Relaxed structures from a DFT study of interstitial H in amorphous In-Zn oxide (In:Zn = 5:1)

They can include metastable forms and reference structures, such as a clean host or a free molecule. Learned potentials proposed many of the starting structures, and made any amorphous part.

A periodic cell (HIn60O102Zn12, charge -1), relaxed in HSE06:
175
Lattice="13.2377 0 0 0 13.2377 0 0 0 13.2377" pbc="T T T"
O 12.063 4.228 0.15
O 0.422 9.516 0.056
In 3.172 12.898 0.104
O 9.443 0.899 0.23
O 11.307 7.257 0.257
In 5.627 8.231 0.281
In 2.663 4.823 0.416
O 4.935 11.882 0.367
O 12.335 0.805 0.527
In 12.967 6.066 0.716
In 7.619 13.138 0.738
O 6.72 1.75 0.761
O 3.639 9.004 0.829
In 13.129 2.639 1.027
In 11.655 9.316 1.049
O 3.667 1.349 1.102
In 8.974 7.087 1.053
Zn 0.751 11.286 1.087
O 9.171 11.567 1.139
O 4.393 3.905 1.336
O 7.62 4.35 1.31
In 10.794 12.973 1.327
O 1.773 6.383 1.52
O 1.643 3.537 1.832
In 5.773 5.383 1.772
O 6.224 9.468 1.813
O 12.156 11.316 1.917
O 9.46 8.924 2.034
O 2.484 11.692 2.048
In 4.608 10.888 2.163
O 7.177 6.943 2.253
O 6.759 11.969 2.335
In 2.872 7.941 2.454
In 7.291 2.782 2.623
In 8.13 10.448 2.678
In 3.57 2.494 2.768
O 12.136 2.842 2.819
O 12.71 5.697 2.811
O 9.771 6.14 2.759
O 12.065 8.72 2.93
O 4.422 6.623 3.031
O 8.114 0.914 3.092
In 10.934 4.497 3.216
O 11.097 0.245 3.323
In 1.26 4.658 3.526
In 5.896 8.191 3.49
O 5.497 1.931 3.639
O 9.1 3.458 3.736
O 6.377 4.511 3.71
O 4.167 9.373 3.729
O 1.577 8.73 3.813
In 6.352 0.048 3.877
In 8.039 5.742 3.911
In 10.257 8.488 3.916
O 2.246 1.365 3.988
In 11.769 11.579 4.04
O 4.579 12.119 3.982
In 2.439 12.529 3.969
In 13.206 7.467 4.075
In 12.892 1.485 4.179
O 9.795 10.621 4.243
In 9.665 1.463 4.316
O 3.276 4.058 4.252
O 7.093 9.648 4.546
O 0.253 12.819 4.555
O 1.243 6.122 4.918
O 0.56 3.253 5.046
In 4.648 5.604 5
O 6.385 6.906 5.068
O 9.049 7.254 5.111
O 11.006 4.939 5.244
Zn 5.537 10.881 5.263
Zn 5.596 2.7 5.432
O 11.695 7.992 5.438
In 2.779 9.309 5.449
O 11.352 2.106 5.527
O 2.217 11.317 5.621
O 7.018 12.225 5.57
O 9.794 0.012 5.819
In 2.427 2.671 5.801
O 12.188 11.004 6.028
O 7.347 1.97 6.134
In 8.933 11.407 6.107
O 3.577 7.162 6.214
In 7.565 8.307 6.153
In 12.317 3.857 6.367
O 4.183 1.89 6.505
O 5.585 4.386 6.47
In 10.522 6.468 6.459
O 4.614 9.952 6.645
In 0.624 12.212 6.707
In 1.704 6.193 6.931
O 1.107 8.505 6.854
In 12.327 9.258 7.048
O 9.015 9.535 7.048
O 1.458 1.036 7.139
In 7.939 3.614 7.188
O 2.578 4.311 7.164
In 10.617 1.196 7.296
O 12.807 5.641 7.286
In 6.946 0.315 7.371
O 8.797 5.487 7.353
Zn 4.797 8.076 7.421
H 5.287 12.94 7.462
Zn 3.358 0.734 7.817
O 6.643 7.783 7.911
O 11.15 7.686 8.017
O 8.552 12.35 8.031
O 12.209 0.069 8.068
O 11.968 2.859 8.145
In 4.413 3.901 8.181
O 9.32 2.463 8.28
O 1.082 10.97 8.348
Zn 4.558 10.896 8.425
In 0.329 1.78 8.794
In 1.837 8.955 8.769
O 6.787 4.073 8.886
In 7.426 6.094 8.857
In 9.732 8.999 8.947
O 1.341 6.811 9.034
O 3.891 8.939 8.976
O 11.475 10.135 8.99
O 3.486 12.459 9.007
O 3.906 2.158 9.242
In 12.487 6.431 9.156
In 11.324 12.122 9.488
O 6.809 0.876 9.561
O 4.11 5.401 9.627
Zn 10.536 3.229 9.661
O 5.881 11.524 9.784
Zn 4.912 0.415 9.945
O 1.156 3.607 9.925
O 9.016 7.239 9.943
In 7.881 12.203 10.02
O 1.33 0.677 10.232
Zn 7.275 2.64 10.159
In 1.785 11.785 10.203
O 11.446 4.976 10.348
Zn 4.549 7.749 10.391
O 8.564 10.028 10.395
O 6.271 6.691 10.497
In 2.272 5.622 10.55
O 1.206 9.551 10.611
O 11.963 7.75 10.697
O 9.808 12.808 10.657
O 11.807 1.938 10.868
In 2.618 2.316 10.932
O 12.806 11.869 10.888
In 7.486 8.279 10.999
O 9.05 2.909 11.106
In 12.515 9.723 11.26
Zn 5.233 5.164 11.384
In 12.913 3.783 11.472
In 10.53 6.544 11.54
O 3.035 7.372 11.515
O 5.611 9.083 11.627
O 3.218 10.988 11.589
O 4.111 0.918 11.714
Zn 10.042 1.249 11.686
O 6.311 3.533 11.745
In 5.319 11.139 11.729
In 13.194 0.497 11.917
O 3.51 3.992 11.952
O 0.979 5.408 12.242
O 7.385 11.92 12.169
In 2.36 9.161 12.359
O 1.001 2.348 12.453
O 10.914 10.066 12.505
In 8.933 10.515 12.549
O 8.958 5.827 12.591
In 8.175 3.875 12.693
O 1.29 12.437 12.839
O 8.06 8.581 12.946
In 4.995 2.397 13.054
O 5.264 6.257 13.185

A periodic cell (HIn60O102Zn12, charge -1), relaxed in r2SCAN:
175
Lattice="13.2377 0 0 0 13.2377 0 0 0 13.2377" pbc="T T T"
O 0.394 9.455 0.039
O 4.957 6.224 0.059
In 3.174 12.88 0.073
O 12.063 4.267 0.175
O 9.372 1.016 0.251
O 11.281 7.241 0.344
In 5.639 8.194 0.285
In 2.828 5.049 0.401
O 5.02 11.98 0.398
O 12.27 0.904 0.537
O 6.774 1.888 0.676
In 13.01 6.111 0.688
O 3.664 9.066 0.845
In 7.527 13.19 0.79
In 13.182 2.694 1.043
In 11.513 9.305 1.008
Zn 0.737 11.243 0.999
O 9.158 11.625 1.016
O 3.648 1.351 1.064
In 8.893 6.926 1.061
O 4.409 3.898 1.366
O 7.596 4.435 1.353
In 10.733 13.101 1.39
O 1.762 6.493 1.536
O 12.1 11.359 1.662
O 1.676 3.654 1.796
In 5.74 5.405 1.862
O 9.464 8.87 1.949
O 6.211 9.47 1.858
O 2.459 11.635 1.998
In 4.61 10.895 2.15
O 7.157 6.931 2.4
O 6.776 11.988 2.403
In 2.863 8.026 2.495
In 8.124 10.412 2.553
In 3.487 2.502 2.729
In 7.25 2.826 2.656
O 12.115 2.81 2.828
O 12.68 5.782 2.831
O 9.779 6.23 2.882
O 12.064 9.042 3.03
O 8.063 0.928 3.075
O 4.381 6.644 3.099
In 10.936 4.512 3.196
O 11.049 0.109 3.429
In 1.252 4.709 3.525
O 5.434 1.952 3.569
In 5.885 8.231 3.573
O 9.119 3.455 3.662
O 6.354 4.517 3.818
In 10.21 8.346 3.844
O 1.528 8.88 3.815
O 4.133 9.384 3.768
In 11.932 11.276 3.787
O 2.063 1.341 3.889
O 4.519 12.117 3.932
In 2.405 12.483 3.931
In 6.291 0.08 3.96
In 8.007 5.767 4.05
In 12.942 1.395 4.128
In 13.205 7.561 4.053
O 9.827 10.557 4.084
In 9.632 1.474 4.316
O 3.256 4.044 4.263
O 0.227 12.644 4.495
O 7.058 9.751 4.589
O 1.314 6.227 4.866
O 0.527 3.282 5.018
In 4.598 5.638 5.052
O 6.339 6.968 5.197
O 9.003 7.293 5.22
O 10.864 4.841 5.274
Zn 5.477 10.931 5.304
Zn 5.539 2.745 5.378
O 11.673 7.966 5.429
O 11.387 1.923 5.532
In 2.77 9.313 5.495
O 2.231 11.345 5.679
In 2.412 2.671 5.777
O 6.565 12.464 5.846
O 9.281 0.136 5.956
O 7.357 2.168 5.954
O 11.919 10.982 6.016
In 9.69 11.292 6.03
In 7.542 8.458 6.218
O 4.176 1.708 6.319
In 12.25 3.778 6.34
O 3.555 7.172 6.285
O 5.526 4.383 6.494
In 10.533 6.445 6.484
O 4.604 9.915 6.666
In 0.602 12.237 6.697
O 1.083 8.496 6.824
In 1.671 6.168 6.91
O 1.443 1.101 7.048
In 12.335 9.234 7.103
O 9.057 9.618 7.112
In 7.421 0.498 7.233
In 7.914 3.697 7.179
O 2.577 4.295 7.163
O 12.77 5.595 7.232
In 10.695 1.088 7.336
O 8.856 5.503 7.487
Zn 4.829 8.036 7.461
Zn 3.329 0.734 7.71
O 6.679 7.862 8.012
O 10.035 12.139 8.013
O 12.411 0.065 8.076
O 11.146 7.661 8.059
O 9.214 2.304 8.213
O 11.89 2.817 8.152
In 4.417 3.97 8.237
O 0.976 10.927 8.322
H 9.103 12.236 8.315
Zn 4.501 10.838 8.422
In 0.372 1.83 8.762
In 1.825 8.914 8.76
O 6.756 4.143 8.892
O 3.434 12.453 8.856
In 7.465 6.155 8.967
O 1.317 6.79 8.999
O 3.882 8.932 8.997
In 9.758 9.024 9.012
In 12.46 6.325 9.15
O 3.807 2.179 9.164
O 11.616 9.983 9.16
O 6.642 1.01 9.323
In 11.494 12.059 9.516
Zn 10.44 3.16 9.638
O 4.112 5.495 9.643
O 5.743 11.613 9.754
Zn 4.797 0.435 9.861
O 1.112 3.637 9.903
In 7.688 12.394 9.954
Zn 7.184 2.687 10.143
O 9.049 7.3 10.069
O 1.321 0.675 10.224
In 1.762 11.787 10.177
O 11.37 4.878 10.314
Zn 4.559 7.745 10.405
O 8.495 10.138 10.356
In 2.247 5.644 10.551
O 6.286 6.728 10.609
O 1.274 9.58 10.608
O 12.123 7.536 10.813
O 9.847 12.668 10.81
O 11.763 1.897 10.857
In 2.586 2.335 10.938
O 12.851 11.815 10.997
O 8.972 2.796 11.053
In 7.498 8.4 11.08
In 12.551 9.58 11.247
Zn 5.239 5.198 11.413
In 12.866 3.787 11.478
O 3.025 7.386 11.527
In 10.531 6.474 11.595
O 5.556 9.14 11.63
O 3.201 11.101 11.648
O 4.105 0.929 11.661
Zn 10.053 1.236 11.708
O 6.293 3.562 11.732
In 5.32 11.192 11.752
In 13.161 0.517 11.936
O 3.52 4.004 11.938
O 7.331 12.134 12.073
In 9.237 11.108 12.197
O 1.008 5.404 12.259
O 10.801 9.819 12.345
O 0.976 2.36 12.43
In 2.384 9.183 12.381
O 9.075 5.573 12.664
In 8.156 3.638 12.798
O 1.254 12.509 12.89
In 4.949 2.439 13.028
O 7.755 8.211 13.075

A periodic cell (HIn60O102Zn12, charge -1), relaxed in HSE06:
175
Lattice="13.2377 0 0 0 13.2377 0 0 0 13.2377" pbc="T T T"
O 0.401 9.471 0.011
O 4.936 6.249 0.105
In 3.172 12.959 0.118
O 9.467 0.948 0.232
O 12.08 4.242 0.189
O 11.319 7.255 0.328
In 5.629 8.197 0.288
O 4.929 11.919 0.325
In 2.807 5.04 0.437
O 12.41 0.816 0.599
O 6.84 1.91 0.662
In 12.998 6.089 0.695
In 7.611 13.213 0.746
O 3.628 9.06 0.85
Zn 0.742 11.266 0.912
In 11.524 9.3 1.003
O 9.198 11.592 0.98
In 13.184 2.68 1.056
In 8.874 6.925 1.095
O 3.778 1.325 1.179
In 10.8 13.036 1.349
O 4.403 3.912 1.396
O 7.592 4.457 1.391
O 1.741 6.49 1.521
O 12.139 11.327 1.667
O 1.675 3.65 1.812
O 6.181 9.476 1.847
In 5.737 5.408 1.882
O 9.452 8.86 1.957
O 2.404 11.689 1.96
In 4.547 10.862 2.075
O 6.787 11.995 2.282
O 7.126 6.956 2.406
In 2.853 7.995 2.481
In 8.112 10.417 2.5
In 7.294 2.839 2.684
In 3.511 2.525 2.781
O 12.657 5.755 2.824
O 12.183 2.833 2.858
O 9.742 6.211 2.915
O 12.055 9.018 3.021
O 8.052 0.915 3.056
O 4.368 6.636 3.114
In 10.916 4.492 3.217
O 11.083 0.083 3.381
O 5.47 1.997 3.61
O 9.198 3.338 3.602
In 1.199 4.653 3.554
In 5.851 8.252 3.563
O 4.101 9.386 3.744
In 6.242 0.073 3.815
O 6.401 4.534 3.842
In 10.202 8.361 3.842
O 1.527 8.801 3.82
In 11.95 11.271 3.778
O 4.486 12.105 3.82
O 2.067 1.34 3.891
In 2.389 12.493 3.902
In 13.182 7.522 4.027
In 12.951 1.391 4.146
In 7.951 5.86 4.075
O 9.849 10.552 4.077
In 9.667 1.394 4.263
O 3.221 4.053 4.277
O 7.057 9.741 4.548
O 0.216 12.649 4.514
O 1.22 6.169 4.893
O 0.531 3.243 5.06
In 4.578 5.643 5.056
O 6.306 7.006 5.187
O 8.99 7.327 5.23
Zn 5.433 10.93 5.233
O 10.863 4.814 5.286
O 11.653 7.918 5.401
O 11.386 1.91 5.524
Zn 5.585 2.712 5.464
In 2.75 9.306 5.477
O 2.21 11.329 5.622
O 6.542 12.456 5.66
In 2.421 2.668 5.796
O 9.346 0.087 5.907
O 11.948 10.935 5.995
In 9.752 11.256 6.027
O 7.363 2.117 6.097
In 7.532 8.504 6.201
O 4.159 1.697 6.321
O 3.504 7.176 6.262
In 12.255 3.775 6.35
O 5.423 4.392 6.503
In 10.496 6.415 6.471
O 4.579 9.939 6.632
In 0.634 12.225 6.705
O 1.053 8.538 6.845
In 1.635 6.169 6.918
In 7.46 0.281 7.135
O 1.476 1.067 7.055
In 12.289 9.172 7.055
O 9.067 9.616 7.114
O 2.503 4.288 7.183
In 10.721 1.078 7.319
In 8.009 3.589 7.311
O 12.738 5.593 7.252
Zn 4.801 8.06 7.418
O 8.827 5.467 7.453
Zn 3.354 0.731 7.736
O 6.658 7.852 7.948
O 11.111 7.639 8.027
O 10.06 12.127 7.987
O 12.422 0.049 8.055
O 11.969 2.796 8.14
In 4.348 4.001 8.238
O 9.355 2.313 8.296
H 9.143 12.248 8.286
Zn 4.54 10.844 8.438
O 1.118 11.017 8.359
In 0.423 1.82 8.742
In 1.807 8.963 8.76
O 6.77 4.151 8.903
In 7.435 6.164 8.915
O 3.557 12.514 8.946
O 1.286 6.814 8.998
O 3.858 8.933 8.954
In 9.776 8.998 9.02
In 12.441 6.344 9.149
O 11.638 9.979 9.091
O 3.747 2.236 9.179
In 11.493 12.048 9.484
Zn 10.51 3.165 9.683
O 4.072 5.486 9.657
O 5.894 11.403 9.72
O 6.543 1.07 9.828
O 1.094 3.65 9.925
In 7.626 12.543 9.909
Zn 4.721 0.573 9.967
O 9.027 7.254 10.041
O 1.323 0.699 10.226
In 1.795 11.821 10.233
Zn 7.145 2.791 10.268
O 11.395 4.899 10.336
Zn 4.562 7.819 10.397
O 8.569 10.044 10.393
In 2.226 5.697 10.563
O 6.265 6.753 10.555
O 1.221 9.568 10.601
O 9.793 12.685 10.722
O 12.024 7.588 10.759
O 11.761 1.914 10.909
In 2.553 2.411 10.966
O 12.796 11.846 10.993
O 8.977 2.863 11.121
In 7.511 8.37 11.091
In 12.531 9.599 11.246
Zn 5.194 5.269 11.44
In 12.875 3.799 11.496
O 3.033 7.413 11.512
O 3.25 10.989 11.523
In 10.515 6.48 11.59
Zn 10.01 1.243 11.659
O 5.585 9.123 11.655
In 5.343 11.174 11.694
O 4.006 1.038 11.758
O 6.27 3.682 11.839
In 13.175 0.529 11.927
O 3.49 4.05 11.978
In 9.235 11.133 12.133
O 7.345 12.13 12.066
O 0.976 5.434 12.245
In 2.378 9.194 12.352
O 10.828 9.889 12.369
O 0.97 2.365 12.451
O 9.123 5.589 12.721
O 1.346 12.457 12.718
In 8.151 3.703 12.833
In 4.977 2.471 13.082
O 7.733 8.145 13.08

A periodic cell (HIn60O102Zn12, charge -1), relaxed in r2SCAN:
175
Lattice="13.2377 0 0 0 13.2377 0 0 0 13.2377" pbc="T T T"
In 3.215 12.867 0.043
O 0.437 9.509 0.087
O 12.073 4.238 0.188
O 9.371 1.05 0.346
O 11.297 7.277 0.345
In 5.728 8.289 0.271
In 2.734 4.965 0.378
O 5.033 11.942 0.378
O 12.314 0.848 0.585
O 6.723 1.839 0.657
In 13.01 6.103 0.666
O 3.716 9.085 0.822
In 7.517 13.173 0.792
O 3.577 1.406 0.967
In 13.193 2.654 1.046
In 8.962 7.126 1.028
In 11.624 9.346 1.079
Zn 0.758 11.296 1.074
O 9.114 11.646 1.124
O 4.389 3.933 1.288
O 7.578 4.399 1.292
O 1.775 6.559 1.359
In 10.717 13.102 1.431
O 1.657 3.662 1.81
In 5.752 5.423 1.766
O 12.124 11.409 1.799
O 6.267 9.509 1.861
O 9.495 8.973 2.025
O 2.506 11.697 2.045
In 4.641 10.926 2.187
O 7.182 6.968 2.275
In 2.883 8.004 2.425
O 6.701 12.023 2.466
In 7.229 2.807 2.579
In 3.478 2.514 2.683
In 8.129 10.493 2.691
O 12.705 5.788 2.795
O 9.803 6.272 2.808
O 12.269 2.926 2.904
O 4.396 6.635 3.03
O 8.036 0.939 3.074
O 12.074 9.063 3.101
In 10.933 4.549 3.156
O 10.975 0.204 3.482
O 5.401 1.966 3.513
In 5.896 8.209 3.522
O 9.104 3.53 3.602
In 1.106 4.539 3.617
O 6.332 4.532 3.72
O 4.149 9.375 3.733
O 1.565 8.774 3.794
O 2.156 1.338 3.931
In 8.036 5.731 3.925
In 10.214 8.417 3.91
In 11.803 11.364 3.928
In 6.26 0.115 4.043
In 2.394 12.493 3.995
In 13.207 7.518 4.05
O 4.549 12.069 4.112
In 12.773 1.388 4.223
O 3.212 4.019 4.261
O 9.762 10.608 4.282
In 9.481 1.542 4.419
O 7.066 9.709 4.583
O 0.172 12.696 4.57
O 1.22 6.112 4.899
In 4.586 5.625 4.984
O 6.349 6.946 5.128
O 0.494 3.141 5.169
O 10.929 4.859 5.246
O 9.014 7.231 5.165
Zn 5.574 2.792 5.296
Zn 5.557 10.841 5.328
O 11.688 7.953 5.441
In 2.761 9.287 5.469
O 11.216 1.929 5.641
O 2.118 11.28 5.651
O 7.502 2.292 5.782
In 2.451 2.597 5.794
O 9.118 0.119 6.005
O 11.844 11.033 6.138
O 3.537 7.138 6.242
In 7.58 8.375 6.199
In 9.47 11.297 6.345
O 4.275 1.711 6.377
In 12.179 3.734 6.421
O 5.555 4.394 6.435
In 10.553 6.445 6.476
O 4.554 9.897 6.655
In 0.537 12.214 6.746
O 1.071 8.486 6.835
O 7.126 11.436 6.826
In 7.067 0.446 6.895
In 1.673 6.107 6.918
O 1.471 1.018 7.126
In 7.937 3.759 7.105
In 12.315 9.227 7.085
O 9.208 9.384 7.124
O 2.62 4.245 7.162
O 12.792 5.517 7.3
Zn 4.799 8.011 7.431
In 10.472 1.053 7.459
O 8.863 5.56 7.469
H 6.939 10.99 7.67
Zn 3.356 0.73 7.768
O 6.651 7.845 7.974
O 12.264 0.03 8.086
O 11.234 7.608 8.067
O 11.842 2.77 8.226
In 4.472 3.949 8.201
O 9.169 2.476 8.31
O 1.102 10.944 8.34
O 9.535 12.327 8.34
Zn 4.519 10.796 8.449
In 0.301 1.742 8.787
O 6.761 4.108 8.838
In 1.825 8.909 8.765
In 7.45 6.136 8.931
O 3.583 12.451 8.909
O 1.351 6.77 9.005
O 3.891 8.908 8.995
O 6.884 0.812 9.1
In 9.86 8.916 9.06
O 11.621 10.027 9.118
O 3.947 2.152 9.178
In 12.507 6.32 9.193
In 11.284 12.065 9.547
O 4.15 5.479 9.609
Zn 10.47 3.2 9.692
O 5.986 11.511 9.65
Zn 4.991 0.431 9.814
Zn 7.384 2.592 9.948
O 1.132 3.56 9.889
In 7.988 12.264 9.911
O 9.047 7.237 10.054
O 1.358 0.648 10.222
In 1.799 11.781 10.185
O 8.58 10.084 10.328
O 11.404 4.896 10.376
Zn 4.555 7.727 10.417
In 2.29 5.599 10.534
O 6.301 6.721 10.567
O 1.276 9.564 10.63
O 12.057 7.63 10.78
O 11.771 1.856 10.912
In 2.63 2.283 10.894
O 12.824 11.85 10.906
In 7.491 8.382 10.999
O 9.831 12.591 11.05
O 9.021 2.784 11.09
In 12.558 9.669 11.264
Zn 5.278 5.175 11.381
In 12.898 3.736 11.481
O 3.028 7.355 11.529
O 4.199 0.879 11.605
O 6.317 3.505 11.612
In 10.542 6.497 11.605
O 5.585 9.143 11.594
O 3.273 11.07 11.588
In 5.383 11.223 11.671
Zn 10.059 1.195 11.804
In 13.173 0.467 11.949
O 3.513 4.009 11.894
O 7.347 12.063 12.085
O 0.972 5.373 12.194
O 1.008 2.317 12.437
In 2.409 9.171 12.383
In 9.051 10.782 12.409
O 10.892 9.926 12.459
O 8.979 5.738 12.645
In 8.133 3.739 12.708
O 1.3 12.429 12.841
In 4.966 2.436 12.963
O 8.019 8.651 12.966
O 5.196 6.306 13.184

A periodic cell (HIn60O102Zn12, charge -1), relaxed in HSE06:
175
Lattice="13.2377 0 0 0 13.2377 0 0 0 13.2377" pbc="T T T"
O 0.446 9.531 0.075
In 3.214 12.905 0.071
O 12.092 4.229 0.165
O 11.33 7.278 0.317
In 5.704 8.307 0.268
O 9.386 1.012 0.37
In 2.631 4.811 0.401
O 4.969 11.893 0.38
O 12.317 0.793 0.579
O 6.681 1.796 0.699
In 12.995 6.077 0.688
O 3.682 9.041 0.8
In 7.545 13.175 0.807
O 3.594 1.427 0.987
In 13.122 2.623 1.05
In 8.958 7.154 1.037
In 11.65 9.342 1.071
Zn 0.762 11.309 1.077
O 9.12 11.63 1.136
O 4.366 3.948 1.301
O 7.558 4.376 1.265
O 1.764 6.452 1.399
In 10.72 13.076 1.449
In 5.747 5.431 1.733
O 1.601 3.567 1.848
O 6.248 9.517 1.843
O 12.135 11.392 1.866
O 9.477 8.978 2.047
O 2.496 11.717 2.06
In 4.625 10.926 2.201
O 7.177 6.975 2.253
In 2.874 7.958 2.391
O 6.711 12.035 2.469
In 7.219 2.812 2.572
In 3.523 2.507 2.716
In 8.12 10.498 2.691
O 12.695 5.731 2.801
O 9.791 6.247 2.779
O 12.131 2.86 2.864
O 4.405 6.64 3.003
O 12.073 8.957 3.046
O 8.023 0.964 3.097
In 10.907 4.54 3.194
O 10.922 0.193 3.502
In 5.887 8.216 3.493
O 5.425 1.987 3.564
O 9.067 3.558 3.637
In 1.131 4.548 3.612
O 6.324 4.555 3.686
O 4.136 9.362 3.702
O 1.576 8.684 3.783
In 8.022 5.743 3.891
In 10.225 8.437 3.907
O 2.291 1.327 3.987
In 13.189 7.476 4.04
In 11.784 11.426 3.967
In 2.401 12.503 4
In 6.255 0.119 4.057
O 4.55 12.058 4.098
In 12.659 1.407 4.238
O 3.193 4.047 4.246
O 9.778 10.606 4.304
In 9.426 1.566 4.457
O 7.064 9.707 4.558
O 0.155 12.771 4.588
O 1.145 6.074 4.937
In 4.596 5.641 4.954
O 0.467 3.112 5.115
O 6.357 6.962 5.082
O 9.029 7.226 5.134
Zn 5.618 2.826 5.344
O 10.96 4.866 5.267
Zn 5.562 10.838 5.328
O 11.69 7.965 5.431
In 2.746 9.278 5.433
O 2.049 11.247 5.588
O 11.159 1.97 5.657
O 7.541 2.325 5.845
In 2.438 2.605 5.775
O 9.13 0.116 6.032
O 11.875 11.036 6.133
O 3.513 7.141 6.21
In 7.599 8.37 6.154
In 12.218 3.751 6.428
O 5.495 4.454 6.435
In 9.452 11.291 6.363
O 4.27 1.849 6.467
In 10.559 6.46 6.463
O 4.516 9.916 6.63
In 0.546 12.219 6.745
O 7.148 11.383 6.844
In 7.048 0.416 6.863
In 1.666 6.111 6.927
O 1.062 8.507 6.854
O 1.474 1.014 7.13
In 12.31 9.225 7.068
O 9.211 9.37 7.116
In 8.057 3.732 7.171
O 2.543 4.229 7.164
O 12.791 5.525 7.323
Zn 4.782 8.034 7.386
In 10.489 1.042 7.464
O 8.885 5.574 7.457
H 7.004 10.914 7.678
Zn 3.352 0.771 7.789
O 6.641 7.835 7.893
O 11.239 7.62 8.049
O 12.26 0.03 8.094
O 11.895 2.766 8.211
In 4.416 3.91 8.15
O 1.151 10.978 8.337
O 9.537 12.296 8.344
O 9.245 2.458 8.365
Zn 4.523 10.814 8.444
In 0.328 1.738 8.787
O 6.815 4.115 8.819
In 1.827 8.927 8.761
In 7.43 6.156 8.872
O 3.608 12.474 8.899
O 1.353 6.776 9.014
O 3.888 8.92 8.966
O 6.905 0.804 9.083
In 9.864 8.917 9.053
O 11.615 10.039 9.101
O 3.952 2.155 9.214
In 12.509 6.35 9.191
In 11.276 12.065 9.55
O 4.135 5.393 9.614
Zn 10.535 3.181 9.732
O 5.993 11.522 9.68
Zn 5.004 0.436 9.822
O 1.142 3.525 9.905
In 7.991 12.251 9.917
Zn 7.397 2.596 9.952
O 9.043 7.235 10.026
O 1.365 0.648 10.23
In 1.816 11.793 10.177
O 8.589 10.063 10.339
O 11.442 4.919 10.391
Zn 4.577 7.806 10.421
In 2.312 5.634 10.55
O 6.289 6.756 10.495
O 1.247 9.562 10.613
O 12.018 7.671 10.75
O 11.771 1.872 10.941
In 2.638 2.282 10.905
O 12.821 11.865 10.898
In 7.522 8.347 11.023
O 9.814 12.605 11.03
O 9.022 2.808 11.121
Zn 5.277 5.185 11.348
In 12.548 9.693 11.26
In 12.929 3.734 11.479
O 3.045 7.394 11.498
O 3.281 11.033 11.528
O 4.202 0.883 11.628
O 6.319 3.515 11.619
In 10.556 6.51 11.594
O 5.631 9.157 11.605
In 5.383 11.224 11.684
Zn 10.04 1.197 11.822
In 13.189 0.465 11.947
O 3.508 3.975 11.929
O 7.348 12.047 12.117
O 0.987 5.374 12.188
In 2.399 9.195 12.354
In 9.036 10.754 12.427
O 1.001 2.313 12.462
O 10.917 9.982 12.486
O 8.984 5.797 12.637
In 8.127 3.839 12.664
O 1.328 12.43 12.829
In 4.978 2.442 12.973
O 8.068 8.681 12.96
O 5.331 6.326 13.137
